Relaxed point defects in SeMg5S4 (R-3m)

Each is one defect in a periodic cell, named by the atoms that it adds and removes. Nearby atoms may have rearranged, and its site needn't be the most stable one. Unless it was free, the lattice is the bulk crystal's, which may come from another functional.

S in place of one Mg atom (Mg34S29Se7, charge -1, atomic moments summing to 0.6 μB), loosely relaxed in r2SCAN+rVV10:
70
Lattice="-7.3547 -6.3694 0 1.8387 -9.5541 0 0 -2.1231 15.45" pbc="T T T"
Se -5.503 -9.618 0.038
Se -1.798 -9.515 0.033
Se -3.624 -6.396 0.04
Se -1.805 -3.232 0.075
S 0.554 -6.633 1.31
Mg -3.688 -10.691 1.636
Mg 0.043 -10.548 1.64
Mg -5.55 -7.374 1.622
Mg -3.769 -4.25 1.644
Mg -1.86 -7.431 1.752
Mg -0.003 -4.199 1.757
S -1.841 -11.684 3.158
S -3.695 -8.496 3.165
S -5.473 -5.345 3.201
S -1.877 -5.28 3.243
S -0.006 -2.092 3.182
S -5.476 -11.543 3.331
S -0.113 -8.583 3.322
Mg -5.504 -13.815 4.455
Mg -0.024 -10.663 4.719
Mg -3.629 -10.58 4.716
Mg -5.492 -7.4 4.68
Mg -1.865 -7.427 4.735
Mg -3.715 -4.279 4.683
Mg 0.004 -4.224 4.738
S -5.51 -15.937 6.213
S -3.662 -12.739 6.213
S 0.004 -6.361 6.226
S -1.837 -3.187 6.234
S -1.852 -9.565 6.265
S -5.504 -9.527 6.251
S -3.665 -6.384 6.261
Mg -5.5 -13.808 7.648
Mg -1.838 -13.798 7.725
Mg -3.669 -10.63 7.742
Mg 0.025 -10.625 7.731
Mg -5.515 -7.435 7.732
Mg -1.817 -7.423 7.746
Mg 0.019 -4.264 7.745
S -3.654 -14.864 9.233
S 0.023 -8.503 9.241
S -5.484 -11.694 9.252
S -1.813 -11.692 9.26
S -3.658 -8.5 9.272
S -1.82 -5.318 9.261
S 0.012 -2.153 9.26
Mg -5.494 -13.825 10.729
Mg -1.823 -13.818 10.766
Mg -3.655 -10.601 10.782
Mg 0.017 -10.617 10.755
Mg -5.493 -7.465 10.768
Mg -1.801 -7.447 10.776
Mg 0.051 -4.274 10.789
S -5.441 -15.971 12.185
S 0.012 -12.813 12.277
S -3.616 -12.713 12.272
S -5.479 -9.57 12.327
S -1.831 -9.571 12.265
S -3.682 -6.371 12.277
S 0.033 -6.359 12.266
Mg -5.297 -13.761 13.744
Mg 0.085 -10.856 13.752
Mg -2.016 -7.309 13.807
Mg -1.822 -13.808 13.898
Mg -3.647 -10.611 13.872
Mg -5.55 -7.426 13.884
Mg 0.044 -4.282 13.893
Se -0.001 -8.528 14.719
Se -3.629 -14.85 15.386
Se -7.34 -8.547 15.397

S in place of one Mg atom (Mg34S29Se7, charge -3, atomic moments summing to 0.6 μB), loosely relaxed in r2SCAN+rVV10:
70
Lattice="-7.3547 -6.3694 0 1.8387 -9.5541 0 0 -2.1231 15.45" pbc="T T T"
Se -5.51 -15.91 0.024
Se -3.719 -12.744 0.007
Se -3.669 -6.386 0.019
Mg -3.72 -10.614 1.563
Mg 0.003 -10.588 1.58
Mg -5.53 -7.426 1.59
Mg -1.806 -7.425 1.593
Mg -3.706 -4.262 1.583
Mg 0.027 -4.246 1.584
Mg -5.538 -13.787 1.801
S -1.837 -11.662 3
S -0.018 -2.178 3.027
S -5.535 -11.619 3.096
S -3.694 -8.473 3.092
S -0.073 -8.486 3.09
S -5.513 -5.319 3.133
S -1.859 -5.287 3.089
Mg -0.166 -10.696 4.572
Mg -3.712 -10.493 4.579
Mg -5.576 -7.455 4.617
Mg -3.682 -4.237 4.641
Mg -1.819 -7.378 4.655
Mg -0.031 -4.243 4.655
Mg -5.44 -13.847 5.433
S -3.505 -12.452 5.921
S 1.629 -9.856 5.87
S -3.709 -6.38 6.14
S -5.558 -9.524 6.176
S -1.885 -9.483 6.163
S -0.099 -6.294 6.161
S -1.9 -3.224 6.185
Mg -2.102 -13.815 7.73
Mg -3.728 -10.616 7.669
Mg -0.027 -10.555 7.656
Mg -1.844 -7.388 7.713
Mg -5.646 -7.342 7.687
Mg -0.024 -4.26 7.709
S -4.473 -14.553 7.863
S -1.871 -11.681 9.233
S -3.733 -8.475 9.226
S -5.522 -11.504 9.29
S -0.214 -8.553 9.3
S -1.832 -5.267 9.263
S -0.044 -2.078 9.253
S -3.363 -14.971 10.025
Mg -5.519 -13.831 10.049
Mg -3.684 -10.617 10.77
Mg -0.023 -10.549 10.78
Mg -1.9 -7.409 10.793
Mg 0.029 -4.252 10.773
Mg -1.657 -13.631 10.872
Mg -5.552 -7.598 10.854
S 0.051 -12.703 12.346
S -1.855 -9.554 12.34
S -0.001 -6.348 12.285
S -5.558 -15.974 12.371
S -3.601 -12.644 12.395
S -5.516 -9.551 12.37
S -3.594 -6.42 12.49
Mg -5.488 -13.787 13.639
Mg -3.646 -10.613 13.847
Mg -0.002 -4.266 13.846
Mg -1.867 -13.812 13.88
Mg 0.021 -10.585 13.858
Mg -5.522 -7.415 13.874
Mg -1.787 -7.425 13.864
Se -5.514 -11.674 15.402
Se -1.828 -11.663 15.441
Se 0.028 -8.477 15.44
Se -1.831 -5.297 15.446

Se in place of one Mg atom (Mg34S28Se8, charge -2), loosely relaxed in r2SCAN+rVV10:
70
Lattice="-7.3547 -6.3694 0 1.8387 -9.5541 0 0 -2.1231 15.45" pbc="T T T"
Se -3.707 -12.738 -0.001
Se 1.82 -9.533 0.008
Mg -3.701 -10.625 1.605
Mg -0.01 -10.614 1.585
Mg -1.842 -7.454 1.603
Mg -5.527 -7.435 1.591
Mg -3.696 -4.267 1.591
Mg 0.001 -4.263 1.592
Mg -5.528 -13.813 1.732
S 0.003 -2.189 3.038
S -5.512 -11.692 3.132
S -1.826 -11.694 3.067
S -3.683 -8.528 3.095
S -0.027 -8.517 3.106
S -5.509 -5.337 3.111
S -1.853 -5.318 3.073
Mg -0.019 -10.669 4.609
Mg -5.525 -7.502 4.611
Mg -3.683 -4.265 4.637
Mg -3.642 -10.67 4.667
Mg -1.823 -7.433 4.652
Mg -0.008 -4.306 4.659
Mg -5.492 -13.839 5.07
S -5.547 -16.129 5.968
S -3.556 -12.713 6.133
S -1.848 -9.572 6.143
S -3.677 -6.413 6.094
S -0.073 -6.352 6.139
S -1.807 -3.201 6.148
S -5.503 -9.6 6.165
Mg -3.55 -4.146 7.635
Mg -3.705 -10.701 7.726
Mg 0.033 -10.504 7.683
Mg -5.594 -7.438 7.652
Mg -1.891 -7.408 7.679
Mg 0.081 -4.333 7.723
Se -5.104 -14.706 8.829
S -1.828 -11.668 9.244
S -3.742 -8.534 9.213
S -4.775 -5.51 9.203
S -0.059 -2.109 9.244
S -0.363 -8.505 9.283
S -1.728 -5.259 9.274
S -5.521 -11.446 9.376
Mg -0.038 -10.521 10.735
Mg -5.568 -7.395 10.728
Mg -1.732 -13.677 10.792
Mg -5.723 -13.492 10.8
Mg -3.685 -10.55 10.753
Mg -1.981 -7.383 10.755
Mg 0.014 -4.133 10.767
S -5.556 -15.876 12.309
S -3.696 -12.723 12.283
S -0.009 -12.68 12.333
S -1.892 -9.53 12.342
S -5.546 -9.48 12.362
S -3.688 -6.35 12.362
S -0.07 -6.313 12.368
Mg -5.534 -13.801 13.827
Mg -1.87 -13.799 13.844
Mg -3.699 -10.611 13.817
Mg -0.006 -10.58 13.825
Mg -5.552 -7.4 13.832
Mg -1.873 -7.424 13.852
Mg -0.018 -4.209 13.854
Se -5.524 -11.68 15.419
Se -1.856 -11.678 15.419
Se -3.694 -8.5 15.446
Se -0.009 -8.494 15.448
Se -1.857 -5.3 15.43

Se in place of one Mg atom (Mg34S28Se8, charge -4), loosely relaxed in r2SCAN+rVV10:
70
Lattice="-7.3547 -6.3694 0 1.8387 -9.5541 0 0 -2.1231 15.45" pbc="T T T"
Se -3.703 -12.757 0.001
Se -7.337 -6.371 0.019
Se -3.655 -6.413 0.043
Se -1.81 -3.187 0.01
Mg -3.702 -10.635 1.57
Mg 0.026 -10.602 1.594
Mg -5.526 -7.444 1.599
Mg -1.795 -7.441 1.596
Mg -3.695 -4.273 1.586
Mg 0.041 -4.264 1.586
Mg -5.527 -13.802 1.796
S -1.821 -11.66 2.948
S 0.004 -2.206 2.989
S -5.536 -11.634 3.088
S -3.693 -8.463 3.093
S -0.076 -8.486 3.078
S -5.503 -5.333 3.116
S -1.871 -5.293 3.079
Mg -0.26 -10.75 4.61
Mg -3.766 -10.417 4.591
Mg -5.589 -7.463 4.655
Mg -1.847 -7.367 4.669
Mg -3.666 -4.256 4.664
Mg -0.054 -4.194 4.675
Mg -5.489 -13.815 5.325
S -3.441 -12.375 5.798
S 1.584 -9.92 5.763
S -0.175 -6.247 6.105
S -5.572 -9.515 6.183
S -1.894 -9.442 6.18
S -3.77 -6.352 6.184
S -1.916 -3.226 6.205
Se -4.814 -14.237 7.668
Mg -3.753 -10.634 7.665
Mg 0.01 -10.484 7.653
Mg -1.837 -7.367 7.744
Mg -0.019 -4.247 7.723
Mg -2.315 -13.792 7.764
Mg -5.733 -7.048 7.792
S -1.865 -11.696 9.232
S -0.042 -2.05 9.248
S -3.687 -8.517 9.253
S -1.772 -5.28 9.297
S -5.527 -11.454 9.366
S -0.228 -8.547 9.383
S -3.231 -15.099 9.921
Mg -5.393 -13.87 10.048
Mg -1.64 -13.7 10.848
Mg -3.645 -10.615 10.755
Mg -0.017 -10.568 10.77
Mg -1.906 -7.409 10.815
Mg 0.03 -4.263 10.794
Mg -5.493 -7.633 10.852
S 0.06 -12.721 12.35
S 0.012 -6.356 12.338
S -5.52 -15.991 12.365
S -3.586 -12.7 12.362
S -5.501 -9.561 12.405
S -1.837 -9.584 12.373
S -3.55 -6.457 12.559
Mg -5.473 -13.81 13.632
Mg -3.629 -10.646 13.835
Mg 0.041 -10.602 13.846
Mg -1.839 -13.84 13.873
Mg -5.493 -7.435 13.877
Mg -1.76 -7.445 13.89
Mg 0.01 -4.291 13.858
Se -5.483 -11.699 15.4
Se -1.811 -11.689 15.431
Se 0.044 -8.501 15.446

Se in place of one Mg atom (Mg34S28Se8, charge +1, atomic moments summing to 0.7 μB), relaxed in r2SCAN+rVV10:
70
Lattice="-7.3547 -6.3694 0 1.8387 -9.5541 0 0 -2.1231 15.45" pbc="T T T"
Se -3.736 -6.335 0.01
Se -3.764 -12.752 0.087
Se 1.795 -9.478 0.089
Se -5.507 -13.819 1.516
Mg -3.685 -10.574 1.645
Mg -1.858 -7.421 1.596
Mg -0.025 -4.239 1.594
Mg -0.047 -10.641 1.65
Mg -5.491 -7.43 1.684
Mg -3.657 -4.278 1.683
S -5.499 -11.671 3.12
S -0.004 -8.509 3.119
S -1.79 -5.324 3.134
S 0.015 -2.143 3.146
S -1.817 -11.698 3.155
S -3.643 -8.521 3.152
S -5.342 -5.407 3.3
Mg -5.429 -13.846 4.641
Mg 0.044 -10.66 4.7
Mg -3.616 -10.637 4.701
Mg -5.472 -7.483 4.726
Mg -1.827 -7.421 4.696
Mg -3.61 -4.268 4.727
Mg 0.012 -4.257 4.682
S -5.495 -15.943 6.204
S -3.647 -12.746 6.206
S -5.489 -9.584 6.195
S -1.8 -9.564 6.192
S -3.634 -6.393 6.246
S 0.036 -6.386 6.177
S -1.813 -3.204 6.214
Mg -5.497 -13.808 7.708
Mg -3.658 -10.63 7.731
Mg 0.021 -10.623 7.728
Mg -5.499 -7.441 7.737
Mg -1.813 -7.44 7.723
Mg -3.667 -4.258 7.737
Mg 0.02 -4.269 7.717
S 0.01 -8.502 9.247
S -3.678 -14.867 9.26
S -5.505 -11.679 9.254
S -1.832 -11.682 9.256
S -3.679 -8.506 9.259
S -1.834 -5.311 9.256
S 0.01 -2.127 9.251
Mg -1.851 -13.786 10.746
Mg -1.854 -7.438 10.738
Mg 0 -4.244 10.738
Mg -5.517 -13.802 10.757
Mg -3.687 -10.618 10.773
Mg -0.008 -10.603 10.76
Mg -5.54 -7.432 10.764
S -5.54 -15.911 12.329
S -3.7 -12.741 12.33
S 0.013 -12.71 12.307
S -5.555 -9.546 12.331
S -1.887 -9.541 12.281
S -0.038 -6.368 12.26
S -3.728 -6.326 12.31
Mg -5.585 -13.761 13.805
Mg -1.792 -13.719 13.752
Mg -3.707 -10.593 13.837
Mg -0.076 -10.578 13.801
Mg -5.536 -7.432 13.799
Mg -1.957 -7.379 13.765
Mg -0.023 -4.337 13.754
Se -0.162 -8.418 15.314
Se -1.891 -11.69 15.439
Se -5.567 -11.635 15.443
Se -1.893 -5.245 15.422

Se in place of one Mg atom (Mg34S28Se8, charge -1, atomic moments summing to 0.6 μB), loosely relaxed in r2SCAN+rVV10:
70
Lattice="-7.3547 -6.3694 0 1.8387 -9.5541 0 0 -2.1231 15.45" pbc="T T T"
Se -3.697 -12.738 0.002
Se 1.818 -9.526 -0.001
Se -0.012 -6.371 0.005
Mg -3.69 -10.619 1.605
Mg -0.008 -10.61 1.593
Mg -1.842 -7.454 1.607
Mg -5.522 -7.427 1.597
Mg -3.686 -4.261 1.597
Mg 0.005 -4.258 1.597
Mg -5.523 -13.811 1.719
S -5.5 -11.698 3.126
S -1.813 -11.693 3.076
S -3.67 -8.525 3.095
S -0.002 -8.517 3.126
S -5.509 -5.332 3.121
S -1.843 -5.317 3.076
S 0.008 -2.174 3.06
Mg -3.625 -10.676 4.648
Mg 0.024 -10.655 4.623
Mg -5.519 -7.493 4.607
Mg -1.809 -7.435 4.64
Mg -3.67 -4.263 4.623
Mg 0.003 -4.321 4.642
Mg -5.485 -13.848 5
S -5.5 -16.111 6.058
S -3.55 -12.727 6.127
S -5.492 -9.62 6.146
S -1.842 -9.582 6.145
S -3.649 -6.422 6.097
S -0.059 -6.361 6.143
S -1.795 -3.208 6.155
Mg -5.501 -7.548 7.607
Mg -1.857 -7.422 7.648
Mg -3.564 -4.212 7.608
Mg -3.692 -10.701 7.695
Mg -0.002 -10.57 7.656
Mg 0.05 -4.313 7.684
Se -5.2 -14.292 8.751
S -3.165 -15.11 9.137
S -1.862 -11.716 9.242
S -3.714 -8.532 9.228
S -0.041 -2.026 9.235
S -0.338 -8.555 9.262
S -1.785 -5.277 9.253
S -5.559 -11.407 9.365
Mg -1.772 -13.746 10.784
Mg -3.674 -10.563 10.767
Mg -0.062 -10.565 10.751
Mg -5.531 -7.478 10.768
Mg -1.942 -7.386 10.772
Mg -0.039 -4.116 10.773
Mg -5.685 -13.512 10.982
S -5.547 -15.851 12.269
S -3.69 -12.717 12.3
S -0.021 -12.679 12.318
S -1.888 -9.529 12.334
S -3.703 -6.348 12.327
S -5.553 -9.495 12.359
S -0.097 -6.3 12.379
Mg -3.696 -10.598 13.84
Mg -0.01 -10.573 13.829
Mg -5.552 -7.399 13.843
Mg -5.537 -13.807 13.902
Mg -1.86 -13.798 13.855
Mg -1.878 -7.425 13.866
Mg -0.024 -4.201 13.868
Se -5.525 -11.673 15.429
Se -1.852 -11.672 15.42
Se -3.694 -8.49 15.443
Se -1.853 -5.298 15.433

Se in place of one Mg atom (Mg34S28Se8, charge -3, atomic moments summing to 0.6 μB), loosely relaxed in r2SCAN+rVV10:
70
Lattice="-7.3547 -6.3694 0 1.8387 -9.5541 0 0 -2.1231 15.45" pbc="T T T"
Se -5.512 -15.907 0.019
Se -3.716 -12.74 0.009
Se -3.674 -6.384 0.031
Mg -3.718 -10.614 1.567
Mg 0.009 -10.59 1.58
Mg -5.538 -7.43 1.591
Mg -1.811 -7.424 1.596
Mg -3.702 -4.257 1.583
Mg 0.019 -4.248 1.589
Mg -5.538 -13.786 1.761
S -1.833 -11.66 2.991
S -0.014 -2.185 3.024
S -5.54 -11.636 3.101
S -3.696 -8.475 3.09
S -0.064 -8.474 3.086
S -5.524 -5.314 3.129
S -1.865 -5.286 3.087
Mg -0.185 -10.709 4.574
Mg -3.705 -10.484 4.579
Mg -5.573 -7.455 4.618
Mg -3.68 -4.242 4.644
Mg -1.815 -7.379 4.659
Mg -0.042 -4.244 4.659
Mg -5.455 -13.83 5.222
S 1.62 -9.848 5.819
S -3.508 -12.451 5.887
S -3.689 -6.392 6.122
S -0.086 -6.302 6.145
S -5.557 -9.533 6.175
S -1.88 -9.488 6.168
S -1.896 -3.225 6.193
Mg -2.043 -13.813 7.727
Mg -3.726 -10.65 7.666
Mg 0.01 -10.52 7.654
Mg -5.602 -7.41 7.686
Mg -1.824 -7.396 7.71
Mg -0.015 -4.282 7.709
Se -4.512 -14.551 7.859
S -1.866 -11.675 9.231
S -3.737 -8.475 9.225
S -5.523 -11.511 9.307
S -0.217 -8.537 9.327
S -1.839 -5.27 9.256
S -0.048 -2.085 9.254
S -3.383 -14.949 10.095
Mg -5.549 -13.81 10.243
Mg -3.688 -10.614 10.77
Mg -0.03 -10.545 10.775
Mg -5.557 -7.59 10.849
Mg -1.918 -7.409 10.794
Mg 0.027 -4.239 10.767
Mg -1.656 -13.618 10.868
S 0.048 -12.701 12.346
S -1.861 -9.555 12.344
S 0.011 -6.352 12.277
S -5.571 -15.967 12.381
S -3.611 -12.632 12.413
S -5.52 -9.54 12.372
S -3.581 -6.428 12.507
Mg -5.488 -13.787 13.672
Mg 0.002 -4.264 13.841
Mg -1.863 -13.813 13.876
Mg -3.651 -10.602 13.853
Mg 0.01 -10.583 13.857
Mg -5.517 -7.41 13.871
Mg -1.788 -7.432 13.867
Se -5.516 -11.678 15.409
Se -1.828 -11.663 15.442
Se 0.024 -8.474 15.441
Se -1.827 -5.296 15.44

Mg in place of one S atom (Mg36S27Se7, charge +2), loosely relaxed in r2SCAN+rVV10:
70
Lattice="-7.3547 -6.3694 0 1.8387 -9.5541 0 0 -2.1231 15.45" pbc="T T T"
Se -3.685 -12.718 0.017
Se -5.528 -9.55 0.029
Se -3.607 -6.404 0.048
Se 0.015 -6.348 0
Se -1.848 -3.178 0.001
Se -1.9 -9.587 0.067
Mg -5.512 -13.813 1.612
Mg 0.011 -10.624 1.615
Mg -5.515 -7.431 1.617
Mg -3.665 -4.242 1.648
Mg -0.013 -4.24 1.649
Mg -3.71 -10.623 1.681
Mg -1.811 -7.442 1.679
S -5.518 -11.683 3.144
S 0.02 -8.512 3.111
S -5.521 -5.322 3.104
S -0.001 -2.113 3.115
S -1.835 -11.688 3.15
S -3.673 -8.501 3.162
S -1.833 -5.31 3.152
Mg -5.516 -13.802 4.65
Mg -3.672 -10.62 4.674
Mg -0.005 -10.623 4.657
Mg -5.511 -7.435 4.654
Mg -1.836 -7.44 4.68
Mg 0.002 -4.252 4.674
Mg -3.68 -4.248 4.664
S -5.512 -15.931 6.199
S -3.686 -12.749 6.181
S -5.534 -9.551 6.215
S -1.835 -9.559 6.188
S -3.682 -6.369 6.194
S 0.001 -6.372 6.196
S -1.826 -3.18 6.215
Mg -5.518 -13.8 7.674
Mg -3.693 -10.627 7.669
Mg 0.018 -10.612 7.675
Mg -5.53 -7.438 7.682
Mg -1.823 -7.425 7.685
Mg -3.675 -4.266 7.675
Mg -0.008 -4.246 7.708
S -3.672 -14.861 9.245
S -5.526 -11.689 9.232
S -1.897 -11.706 9.204
S -3.613 -8.514 9.221
S 0.009 -8.492 9.266
S -1.844 -5.309 9.256
S -0.001 -2.077 9.419
Mg -0.333 -10.541 10.638
Mg -5.19 -7.346 10.638
Mg -5.502 -13.806 10.731
Mg -1.855 -13.778 10.735
Mg -3.733 -10.655 10.731
Mg 0 -4.353 10.724
Mg -1.792 -7.411 10.758
Mg -5.513 -17.474 12.278
S -3.713 -12.777 12.311
S -0.014 -12.71 12.306
S -5.525 -9.556 12.304
S -1.918 -9.56 12.321
S 0.045 -6.426 12.315
S -3.618 -6.311 12.32
Mg -5.5 -13.786 13.896
Mg -1.857 -13.774 13.886
Mg -3.727 -10.65 13.889
Mg -1.8 -7.411 13.867
Mg 0.001 -4.352 13.903
Mg -0.302 -10.544 14.014
Mg -5.224 -7.347 14.014
Se -5.516 -17.999 15.268

Mg in place of one S atom (Mg36S27Se7, charge +4), loosely relaxed in r2SCAN+rVV10:
70
Lattice="-7.3547 -6.3694 0 1.8387 -9.5541 0 0 -2.1231 15.45" pbc="T T T"
Se -1.831 -3.176 0.041
Se -1.901 -9.601 0.117
Se -5.529 -9.466 0.118
Se -3.6 -6.394 0.112
Mg -5.514 -13.8 1.645
Mg -0.016 -4.258 1.645
Mg -3.668 -4.232 1.646
Mg -3.715 -10.641 1.681
Mg 0.014 -10.63 1.651
Mg -1.799 -7.454 1.684
Mg -5.508 -7.389 1.688
S -5.522 -11.687 3.154
S -1.857 -11.702 3.165
S -3.674 -8.504 3.201
S 0.022 -8.507 3.186
S -5.528 -5.313 3.186
S -1.824 -5.318 3.159
S -0.006 -2.1 3.196
Mg -5.511 -13.786 4.639
Mg -0.037 -10.632 4.634
Mg -5.503 -7.453 4.646
Mg -1.848 -7.437 4.65
Mg -3.678 -4.259 4.639
Mg -0.013 -4.247 4.634
Mg -3.681 -10.62 4.653
S -3.65 -12.738 6.216
S -5.538 -9.606 6.21
S -1.87 -9.53 6.216
S -3.648 -6.363 6.219
S -0.038 -6.343 6.202
S -1.861 -3.225 6.202
S -5.519 -15.927 6.411
Mg -5.541 -13.383 7.586
Mg -0.352 -10.821 7.584
Mg -5.161 -7.667 7.578
Mg -3.678 -10.627 7.693
Mg -1.795 -7.387 7.72
Mg -3.671 -4.314 7.72
Mg -0.075 -4.23 7.715
Mg -5.503 -15.921 8.772
S -1.935 -11.761 9.265
S -5.537 -11.555 9.27
S -3.559 -8.533 9.267
S -1.839 -5.304 9.327
S -0.018 -8.459 9.448
S -0.023 -2.164 9.447
S -3.634 -14.858 9.495
Mg -5.5 -13.445 10.793
Mg -0.312 -10.788 10.786
Mg -5.2 -7.595 10.792
Mg -1.784 -13.816 10.91
Mg -3.674 -10.611 10.858
Mg -1.833 -7.375 10.9
Mg -0.039 -4.271 10.899
S -3.709 -12.741 12.383
S -0.006 -12.697 12.387
S -1.809 -9.567 12.369
S -5.516 -9.498 12.371
S -3.684 -6.382 12.391
S 0.038 -6.378 12.385
Mg -1.847 -13.809 13.968
Mg -3.677 -10.61 13.954
Mg -1.821 -7.424 13.967
Mg -0.004 -4.229 13.963
Mg -5.506 -13.569 14.062
Mg -0.202 -10.72 14.059
Mg -5.323 -7.547 14.061
Se -5.519 -18 15.422
Se -3.716 -14.896 15.413
Se 0.047 -8.518 15.408

Mg in place of one S atom (Mg36S27Se7, charge -2, atomic moments summing to 0.6 μB), loosely relaxed in r2SCAN+rVV10:
70
Lattice="-7.3547 -6.3694 0 1.8387 -9.5541 0 0 -2.1231 15.45" pbc="T T T"
Se -5.524 -9.569 0.014
Se -1.831 -9.556 0.009
Se -3.673 -6.379 0.014
Se -1.829 -3.18 0.012
Se -3.643 -12.741 0.057
Se -7.347 -6.397 0.059
Se -0.083 -6.323 0.179
Mg -5.518 -13.799 1.564
Mg -3.672 -10.642 1.591
Mg 0.016 -10.618 1.6
Mg -5.53 -7.435 1.598
Mg -1.862 -7.432 1.64
Mg -3.671 -4.234 1.605
Mg -0.027 -4.229 1.644
S -5.515 -11.68 3.149
S -3.683 -8.497 3.136
S -5.522 -5.312 3.146
S -1.827 -11.665 3.154
S -0.012 -8.498 3.158
S -1.879 -5.291 3.199
S -0.003 -2.138 3.174
Mg -5.521 -13.798 4.653
Mg -3.681 -10.616 4.656
Mg -0.01 -10.617 4.67
Mg -5.512 -7.433 4.667
Mg -1.849 -7.43 4.678
Mg -0.008 -4.251 4.676
Mg -3.693 -4.239 4.668
S -5.517 -15.925 6.174
S -3.684 -12.724 6.163
S -5.504 -9.557 6.167
S -1.848 -9.559 6.181
S -3.679 -6.388 6.177
S 0 -6.365 6.177
S -1.856 -3.185 6.178
Mg -5.501 -13.815 7.729
Mg -3.679 -10.612 7.725
Mg 0.013 -10.614 7.731
Mg -5.527 -7.432 7.729
Mg -1.844 -7.435 7.726
Mg -0.007 -4.26 7.711
Mg -3.666 -4.245 7.713
S -3.613 -14.828 9.137
S -0.009 -2.2 9.128
S -5.505 -11.681 9.22
S -1.834 -11.67 9.232
S -3.682 -8.502 9.238
S -0.03 -8.466 9.169
S -1.834 -5.317 9.22
Mg -1.847 -13.847 10.786
Mg -5.485 -13.695 10.795
Mg -0.078 -10.655 10.784
Mg -3.676 -10.632 10.799
Mg -5.471 -7.472 10.775
Mg -1.777 -7.424 10.789
Mg -0.037 -4.191 10.783
Mg -5.492 -15.932 12.315
S -0.05 -12.763 12.307
S -3.606 -12.71 12.298
S -5.493 -9.68 12.313
S -1.924 -9.526 12.3
S -3.55 -6.38 12.309
S -0.016 -6.266 12.287
Mg -1.849 -13.835 13.818
Mg -3.682 -10.644 13.817
Mg -5.395 -7.505 13.801
Mg -1.772 -7.428 13.819
Mg -0.027 -4.201 13.811
Mg -5.599 -13.792 13.891
Mg -0.066 -10.527 13.89

Mg in place of one S atom (Mg36S27Se7, charge -4), relaxed in r2SCAN+rVV10:
70
Lattice="-7.3547 -6.3694 0 1.8387 -9.5541 0 0 -2.1231 15.45" pbc="T T T"
Se -5.508 -9.578 0.002
Se -1.829 -9.554 0.008
Se -3.684 -6.37 0.019
Se -1.83 -3.198 0.024
Se -3.607 -12.719 0.119
Se -0.058 -6.332 0.132
Se -0.001 -0.075 0.131
Mg -5.512 -13.806 1.53
Mg -3.658 -10.636 1.589
Mg 0.01 -10.637 1.61
Mg -5.522 -7.456 1.598
Mg -1.839 -7.426 1.6
Mg -0.01 -4.254 1.614
Mg -3.668 -4.238 1.613
S -3.674 -8.509 3.14
S -5.509 -11.687 3.151
S -1.802 -11.663 3.184
S -0.002 -8.504 3.175
S -5.526 -5.325 3.178
S -1.883 -5.302 3.197
S 0 -2.18 3.207
Mg -5.517 -13.802 4.653
Mg -3.677 -10.631 4.661
Mg 0.006 -10.63 4.687
Mg -5.517 -7.451 4.674
Mg -1.839 -7.441 4.664
Mg -0.002 -4.271 4.674
Mg -3.69 -4.25 4.676
S -5.516 -15.931 6.174
S -3.681 -12.733 6.162
S -5.49 -9.565 6.165
S -1.854 -9.572 6.165
S -3.678 -6.404 6.161
S 0.007 -6.364 6.155
S -1.855 -3.192 6.181
Mg -1.817 -13.777 7.723
Mg -3.676 -10.613 7.746
Mg -1.877 -7.423 7.715
Mg 0.005 -4.275 7.718
Mg -5.515 -13.816 7.758
Mg 0.006 -10.61 7.765
Mg -5.53 -7.429 7.766
S -3.596 -14.807 9.111
S -0.089 -8.435 9.093
S -0.005 -2.211 9.098
S -5.503 -11.703 9.212
S -1.823 -11.649 9.235
S -3.706 -8.489 9.237
S -1.845 -5.304 9.191
Mg -1.856 -13.854 10.799
Mg -3.681 -10.605 10.807
Mg -1.763 -7.396 10.792
Mg -0.061 -4.165 10.79
Mg -5.503 -13.781 10.871
Mg -0.044 -10.566 10.866
Mg -5.5 -7.437 10.872
S -0.104 -12.814 12.298
S -3.547 -12.633 12.28
S -5.51 -9.71 12.289
S -1.992 -9.465 12.299
S -3.533 -6.392 12.292
S -0.037 -6.205 12.263
Mg -5.52 -15.924 12.369
Mg -1.875 -13.867 13.791
Mg -5.496 -13.762 13.797
Mg -3.686 -10.613 13.795
Mg -0.063 -10.601 13.8
Mg -5.468 -7.457 13.797
Mg -1.743 -7.418 13.79
Mg -0.048 -4.172 13.787
